Relaxed point defects in YIrAl2 (Cmcm)

Each is one defect in a periodic cell, named by the atoms that it adds and removes. Nearby atoms may have rearranged, and its site needn't be the most stable one. Unless it was free, the lattice is the bulk crystal's, which may come from another functional.

One Y vacancy (Al24Ir12Y11), relaxed in r2SCAN:
47
Lattice="0 10.2807 0 6.2418 -5.1403 -7.1296 -6.2418 5.1403 -7.1296" pbc="T T T"
Al 0 3.261 -13.826
Ir 0 8.06 -12.477
Al 2.082 -1.612 -11.103
Al 0 3.261 -11.128
Al -2.082 8.668 -11.103
Al 2.059 1.599 -10.318
Al 0 6.822 -10.281
Al -2.059 11.88 -10.318
Y 4.168 -0.675 -8.91
Ir 0 2.195 -8.855
Ir 4.166 2.21 -8.905
Y -2.074 4.466 -8.915
Y 2.074 4.466 -8.915
Ir -2.076 7.351 -8.919
Ir 2.076 7.351 -8.919
Y -4.168 9.606 -8.91
Y 0 9.644 -8.932
Ir -4.166 12.491 -8.905
Al 2.099 1.616 -7.516
Al -4.183 6.74 -7.506
Al 4.183 6.74 -7.506
Al 0 6.766 -7.521
Al -2.099 11.896 -7.516
Al 2.062 -1.621 -6.742
Al -4.16 3.528 -6.721
Al 0 3.542 -6.708
Al 4.16 3.528 -6.721
Al -2.062 8.659 -6.742
Ir 4.118 -2.181 -5.347
Y 4.215 0.645 -5.347
Y 0 0.674 -5.347
Ir -2.086 2.936 -5.347
Ir 2.086 2.936 -5.347
Y -2.11 5.814 -5.347
Y 2.11 5.814 -5.347
Ir -4.118 8.1 -5.347
Ir 0 8.075 -5.347
Y -4.215 10.926 -5.347
Al 2.062 -1.621 -3.953
Al 0 3.542 -3.987
Al -2.062 8.659 -3.953
Al 2.099 1.616 -3.178
Al 0 6.766 -3.174
Al -2.099 11.896 -3.178
Ir 0 2.195 -1.839
Y 0 9.644 -1.762
Al 0 6.822 -0.413

One Ir vacancy (Al24Ir11Y12), relaxed in r2SCAN:
47
Lattice="0 10.2807 0 6.2418 -5.1403 -7.1296 -6.2418 5.1403 -7.1296" pbc="T T T"
Al 0 3.451 -13.833
Y 0 0.551 -12.477
Al 2.119 -1.533 -11.061
Al 0 3.451 -11.121
Al -2.119 8.748 -11.061
Al 2.082 1.605 -10.307
Al 0 6.826 -10.279
Al -2.082 11.885 -10.307
Y 4.196 -0.649 -8.877
Ir 0 2.232 -8.909
Ir 4.166 2.222 -8.883
Y -2.045 4.491 -8.947
Y 2.045 4.491 -8.947
Ir -2.076 7.362 -8.941
Ir 2.076 7.362 -8.941
Y -4.196 9.632 -8.877
Y 0 9.643 -8.863
Ir -4.166 12.502 -8.883
Al 2.076 1.661 -7.535
Al -4.16 6.745 -7.517
Al 4.16 6.745 -7.517
Al 0 6.767 -7.517
Al -2.076 11.942 -7.535
Al -4.123 3.607 -6.763
Al 4.123 3.607 -6.763
Al 2.092 -1.65 -6.733
Al 0 3.525 -6.715
Al -2.092 8.631 -6.733
Ir 4.157 -2.204 -5.347
Y 0 0.675 -5.347
Y 4.169 0.664 -5.347
Ir -2.111 2.922 -5.347
Ir 2.111 2.922 -5.347
Y -2.082 5.796 -5.347
Y 2.082 5.796 -5.347
Ir -4.157 8.076 -5.347
Ir 0 8.093 -5.347
Y -4.169 10.945 -5.347
Al 2.092 -1.65 -3.962
Al 0 3.525 -3.98
Al -2.092 8.631 -3.962
Al 2.076 1.661 -3.159
Al 0 6.767 -3.177
Al -2.076 11.942 -3.159
Ir 0 2.232 -1.785
Y 0 9.643 -1.832
Al 0 6.826 -0.416

One Al vacancy (Al23Ir12Y12), relaxed in r2SCAN:
47
Lattice="0 10.2807 0 6.2418 -5.1403 -7.1296 -6.2418 5.1403 -7.1296" pbc="T T T"
Y 0 0.771 -12.583
Ir 0 8.104 -12.481
Al 2.076 -1.594 -11.109
Al 0 3.526 -11.124
Al -2.076 8.686 -11.109
Al 2.064 1.638 -10.291
Al 0 6.772 -10.316
Al -2.064 11.919 -10.291
Y 4.198 -0.688 -8.873
Ir 0 2.24 -8.896
Ir 4.15 2.187 -8.908
Y -2.058 4.494 -8.908
Y 2.058 4.494 -8.908
Ir -2.051 7.378 -8.933
Ir 2.051 7.378 -8.933
Y -4.198 9.593 -8.873
Y 0 9.644 -8.934
Ir -4.15 12.468 -8.908
Al 2.079 1.639 -7.514
Al -4.103 6.757 -7.539
Al 0 6.781 -7.516
Al 4.103 6.757 -7.539
Al -2.079 11.92 -7.514
Al 2.065 -1.621 -6.74
Al -4.146 3.54 -6.74
Al 0 3.532 -6.709
Al 4.146 3.54 -6.74
Al -2.065 8.659 -6.74
Ir 4.156 -2.221 -5.353
Y 0 0.656 -5.368
Ir -4.156 8.06 -5.353
Y 4.157 0.665 -5.331
Ir -2.072 2.939 -5.329
Ir 2.072 2.939 -5.329
Y -2.089 5.813 -5.324
Y 2.089 5.813 -5.324
Ir 0 8.082 -5.326
Y -4.157 10.946 -5.331
Al 2.118 -1.643 -3.964
Al -2.118 8.638 -3.964
Al 0 3.474 -3.919
Al 2.089 1.662 -3.156
Al -2.089 11.943 -3.156
Al 0 6.787 -3.148
Y 0 9.673 -1.841
Ir 0 2.171 -1.684
Al 0 6.934 -0.407
